Relaxed structures: Cmcm Zr3AlN(001) on Ccce AuSn4(001)

4 cells of Zr3AlN(001) on 2 of AuSn4(001), with [100] along [1-10]; the film is strained by +1.7% and −2.1% in the plane and +0.1% along its normal. The learned potential PET-MAD placed the film on the substrate, for up to three pairs of terminations. DFT then relaxed up to 6 Å on each side of the interface, with the rest of the substrate held and the rest of the film rigid, and the same atoms of each slab alone.

The interface (12 Al, 8 Au, 12 N, 32 Sn and 36 Zr atoms), relaxed in r2SCAN+rVV10:
100
Lattice="-3.2663 5.9015 0 -9.7989 -5.9015 0 0 0 38.4" pbc="T T F"
Sn -11.8 -1.388 6.822
Sn -5.267 -1.388 6.822
Sn -7.781 1.385 6.814
Sn -1.249 1.385 6.814
Au -9.794 0.008 8.035
Au -3.262 0.008 8.035
Sn -8.776 -4.345 8.73
Sn -7.549 -1.548 8.729
Sn -5.51 1.556 8.73
Sn -4.283 4.354 8.729
Sn -10.972 -1.573 9.99
Sn -4.44 -1.573 9.99
Sn -8.623 1.577 9.998
Sn -2.091 1.577 9.998
Au -6.533 0.001 11.013
Au 0 0.001 11.013
Sn -7.601 -4.356 12.081
Sn -8.73 -1.545 12.081
Sn -4.335 1.545 12.081
Sn -5.464 4.356 12.081
Sn -11.997 -1.545 13.178
Sn -5.464 -1.545 13.178
Sn -7.601 1.545 13.178
Sn -1.068 1.545 13.178
Au -3.266 0.076 14.241
Au -9.714 -0.061 14.264
Sn -7.643 -1.704 15.323
Sn -5.327 1.781 15.314
Sn -4.302 4.608 15.296
Sn -8.568 -4.538 15.409
Sn -10.887 -2.293 16.099
Sn -4.657 -1.444 16.173
Sn -8.405 1.432 16.379
Sn -1.206 0.947 17.57
Au -6.867 -0.368 17.848
Au -3.116 4.277 17.858
Sn -5.338 2.583 18.293
Sn -7.669 -4.516 18.369
Sn -9.319 -1.823 18.517
Sn -3.861 -0.339 18.703
Al -11.549 -0.965 20.039
Zr -8.685 0.672 20.114
Zr -2.891 2.19 20.11
Al -9.881 -4.109 20.15
Zr -6.858 -2.232 20.191
Al -5.926 0.541 20.213
Al -7.344 3.196 20.155
Zr -4.595 5.046 20.185
Zr -9.494 -1.831 21.915
Zr -3.793 -0.353 21.954
Zr -11.112 1.139 21.995
Zr -5.367 2.621 22.066
N -9.022 0.405 22.346
N -3.293 1.882 22.341
N -7.389 -2.532 22.355
N -4.944 4.848 22.385
Zr -6.972 -0.34 22.725
Zr -1.251 1.139 22.704
Zr -8.589 2.603 22.74
Zr -2.857 4.101 22.693
Zr -7.832 -2.824 24.588
Al -10.625 -2.547 24.573
Al -4.907 -1.061 24.59
Zr -9.471 0.12 24.587
Al -12.264 0.409 24.59
Zr -3.736 1.604 24.597
Al -6.54 1.874 24.61
Zr -5.38 4.558 24.6
Zr -6.954 -0.327 26.448
Zr -1.238 1.149 26.448
Zr -8.587 2.624 26.448
Zr -2.871 4.099 26.448
N -7.389 -2.542 26.83
N -9.022 0.409 26.83
N -3.306 1.885 26.83
N -4.939 4.835 26.83
Zr -9.458 -1.804 27.223
Zr -3.742 -0.328 27.223
Zr -11.091 1.147 27.223
Zr -5.375 2.622 27.223
Al -9.835 -3.999 29.105
Zr -6.925 -2.246 29.051
Al -11.468 -1.049 29.105
Al -5.752 0.427 29.105
Zr -8.558 0.704 29.051
Zr -2.842 2.18 29.051
Al -7.385 3.378 29.105
Zr -4.475 5.13 29.051
Zr -9.395 -1.774 30.924
Zr -3.679 -0.299 30.924
Zr -11.028 1.177 30.924
Zr -5.312 2.652 30.924
N -7.295 -2.496 31.376
N -8.928 0.454 31.376
N -3.212 1.93 31.376
N -4.845 4.881 31.376
Zr -6.928 -0.326 31.61
Zr -1.212 1.15 31.61
Zr -8.561 2.625 31.61
Zr -2.845 4.1 31.61

The strained slab of Cmcm Zr3AlN(001) alone (12 Al, 12 N and 36 Zr atoms), relaxed in r2SCAN+rVV10:
60
Lattice="-3.2663 5.9015 0 -9.7989 -5.9015 0 0 0 25.6" pbc="T T F"
Al -9.813 -4.002 6.997
Al -11.451 -1.043 6.997
Al -5.732 0.427 6.997
Al -7.366 3.379 6.997
Zr -6.965 -2.26 7.198
Zr -8.598 0.691 7.198
Zr -2.881 2.167 7.198
Zr -4.517 5.116 7.197
Zr -9.449 -1.804 8.953
Zr -3.732 -0.328 8.955
Zr -11.081 1.148 8.956
Zr -5.365 2.622 8.954
N -7.346 -2.516 9.349
N -8.979 0.435 9.349
N -3.263 1.91 9.349
N -4.896 4.861 9.349
Zr -6.915 -0.308 9.709
Zr -1.198 1.167 9.709
Zr -8.547 2.643 9.709
Zr -2.832 4.118 9.709
Zr -7.781 -2.797 11.574
Al -10.579 -2.52 11.576
Al -4.863 -1.044 11.576
Zr -9.414 0.153 11.574
Al -12.212 0.431 11.576
Zr -3.698 1.629 11.574
Al -6.496 1.906 11.576
Zr -5.331 4.579 11.574
Zr -6.916 -0.306 13.434
Zr -1.2 1.169 13.434
Zr -8.55 2.644 13.434
Zr -2.834 4.12 13.434
N -7.352 -2.521 13.816
N -8.985 0.429 13.816
N -3.269 1.905 13.816
N -4.902 4.856 13.816
Zr -9.421 -1.783 14.209
Zr -3.704 -0.308 14.209
Zr -11.054 1.167 14.209
Zr -5.338 2.643 14.209
Zr -6.887 -2.226 16.037
Zr -8.52 0.725 16.037
Zr -2.804 2.2 16.037
Zr -4.438 5.151 16.037
Al -9.797 -3.979 16.091
Al -11.431 -1.028 16.091
Al -5.715 0.447 16.091
Al -7.348 3.398 16.091
Zr -9.358 -1.754 17.91
Zr -3.642 -0.279 17.91
Zr -10.991 1.197 17.91
Zr -5.275 2.672 17.91
N -7.258 -2.476 18.362
N -8.891 0.475 18.362
N -3.175 1.95 18.362
N -4.808 4.901 18.362
Zr -6.89 -0.305 18.595
Zr -1.174 1.17 18.595
Zr -8.524 2.645 18.595
Zr -2.807 4.121 18.595

The interface (12 Al, 8 Au, 12 N, 32 Sn and 36 Zr atoms), relaxed in r2SCAN+rVV10:
100
Lattice="-3.2663 5.9015 0 -9.7989 -5.9015 0 0 0 38.4" pbc="T T F"
Sn -11.8 -1.388 6.646
Sn -5.267 -1.388 6.646
Sn -7.781 1.385 6.637
Sn -1.249 1.385 6.637
Au -9.794 0.008 7.858
Au -3.262 0.008 7.858
Sn -8.776 -4.345 8.553
Sn -7.549 -1.548 8.552
Sn -5.51 1.556 8.553
Sn -4.283 4.354 8.552
Sn -10.972 -1.573 9.813
Sn -4.44 -1.573 9.813
Sn -8.623 1.577 9.821
Sn -2.091 1.577 9.821
Au -6.533 0.001 10.836
Au 0 0.001 10.836
Sn -7.601 -4.356 11.904
Sn -8.73 -1.545 11.904
Sn -4.335 1.545 11.904
Sn -5.464 4.356 11.904
Sn -11.997 -1.545 13.001
Sn -5.464 -1.545 13.001
Sn -7.601 1.545 13.001
Sn -1.068 1.545 13.001
Au -9.789 -0.042 14.084
Au -3.266 -0.048 14.163
Sn -8.633 -4.323 15.039
Sn -5.392 1.58 15.032
Sn -7.615 -1.542 15.139
Sn -4.331 4.349 15.103
Sn -8.59 1.607 16.207
Sn -10.859 -1.534 16.336
Sn -2.119 1.589 16.264
Sn -4.352 -1.525 16.511
Au -9.699 -5.793 17.223
Au -6.492 0.09 17.218
Sn -8.613 -1.635 18.247
Sn -10.696 1.387 18.19
Sn -4.358 1.755 18.198
Sn -5.256 4.613 18.286
Zr -9.76 -4.164 20.019
Zr -11.395 -1.185 19.95
Zr -7.29 3.107 20.017
Zr -5.786 0.089 20.07
N -1.933 2.553 20.441
N -6.012 -2.022 20.571
N -7.69 1.022 20.602
N -3.548 5.503 20.573
Zr -2.43 0.356 20.81
Zr -4.025 3.275 20.85
Zr -9.729 1.749 20.998
Zr -8.135 -1.198 21.072
Al -8.597 -3.474 22.733
Al -10.256 -0.483 22.731
Al -4.444 1.018 22.676
Zr -1.564 2.768 22.735
Al -6.09 3.981 22.663
Zr -5.587 -1.643 22.789
Zr -7.206 1.313 22.793
Zr -3.211 5.712 22.754
Zr -8.181 -1.226 24.576
Zr -2.463 0.257 24.582
Zr -9.806 1.727 24.579
Zr -4.096 3.206 24.577
N -6.102 -1.965 24.983
N -7.735 0.986 24.983
N -2.019 2.462 24.983
N -3.652 5.412 24.983
Zr -9.749 -4.173 25.366
Zr -11.382 -1.222 25.366
Zr -5.666 0.253 25.366
Zr -7.299 3.204 25.366
Zr -6.549 -2.246 27.229
Al -9.344 -1.968 27.212
Al -3.628 -0.493 27.212
Zr -8.182 0.705 27.229
Al -10.977 0.982 27.212
Zr -2.466 2.18 27.229
Al -5.261 2.458 27.212
Zr -4.099 5.131 27.229
Zr -9.741 -4.174 29.083
Zr -11.374 -1.223 29.083
Zr -5.659 0.252 29.083
Zr -7.292 3.203 29.083
N -6.094 -1.958 29.439
N -7.728 0.993 29.439
N -2.012 2.468 29.439
N -3.645 5.419 29.439
Zr -8.188 -1.233 29.846
Zr -2.472 0.243 29.846
Zr -9.821 1.718 29.846
Zr -4.105 3.193 29.846
Zr -5.699 -1.688 31.58
Zr -7.332 1.263 31.58
Zr -1.616 2.738 31.58
Zr -3.249 5.689 31.58
Al -8.537 -3.418 31.802
Al -10.17 -0.467 31.802
Al -4.454 1.008 31.802
Al -6.088 3.959 31.802

The strained slab of Cmcm Zr3AlN(001) alone (12 Al, 12 N and 36 Zr atoms), relaxed in r2SCAN+rVV10:
60
Lattice="-3.2663 5.9015 0 -9.7989 -5.9015 0 0 0 25.6" pbc="T T F"
Zr -9.685 -4.151 6.985
Zr -11.318 -1.2 6.986
Zr -5.602 0.275 6.985
Zr -7.235 3.226 6.985
N -5.999 -1.905 7.221
N -7.632 1.045 7.221
N -1.916 2.521 7.221
N -3.549 5.471 7.221
Zr -8.096 -1.157 7.679
Zr -2.38 0.318 7.679
Zr -9.729 1.794 7.678
Zr -4.013 3.269 7.678
Al -8.533 -3.39 9.513
Zr -5.635 -1.65 9.546
Al -10.166 -0.439 9.513
Al -4.45 1.036 9.513
Zr -7.268 1.301 9.546
Zr -1.552 2.776 9.546
Al -6.083 3.986 9.513
Zr -3.186 5.727 9.546
Zr -8.156 -1.196 11.407
Zr -2.44 0.279 11.407
Zr -9.789 1.754 11.407
Zr -4.073 3.23 11.407
N -6.083 -1.941 11.781
N -7.716 1.01 11.781
N -2 2.485 11.781
N -3.633 5.436 11.781
Zr -9.73 -4.149 12.165
Zr -11.363 -1.199 12.165
Zr -5.647 0.277 12.165
Zr -7.28 3.228 12.165
Zr -6.53 -2.222 14.027
Al -9.325 -1.945 14.011
Al -3.609 -0.47 14.011
Zr -8.163 0.728 14.027
Al -10.958 1.006 14.011
Zr -2.447 2.204 14.027
Al -5.242 2.481 14.011
Zr -4.08 5.155 14.027
Zr -9.722 -4.15 15.882
Zr -11.355 -1.2 15.882
Zr -5.639 0.276 15.882
Zr -7.273 3.226 15.882
N -6.075 -1.934 16.238
N -7.708 1.017 16.238
N -1.992 2.492 16.238
N -3.626 5.443 16.238
Zr -8.169 -1.209 16.645
Zr -2.453 0.266 16.645
Zr -9.802 1.742 16.645
Zr -4.086 3.217 16.645
Zr -5.68 -1.664 18.379
Zr -7.313 1.286 18.379
Zr -1.597 2.762 18.379
Zr -3.23 5.713 18.379
Al -8.518 -3.395 18.6
Al -10.151 -0.444 18.6
Al -4.435 1.031 18.6
Al -6.069 3.982 18.6
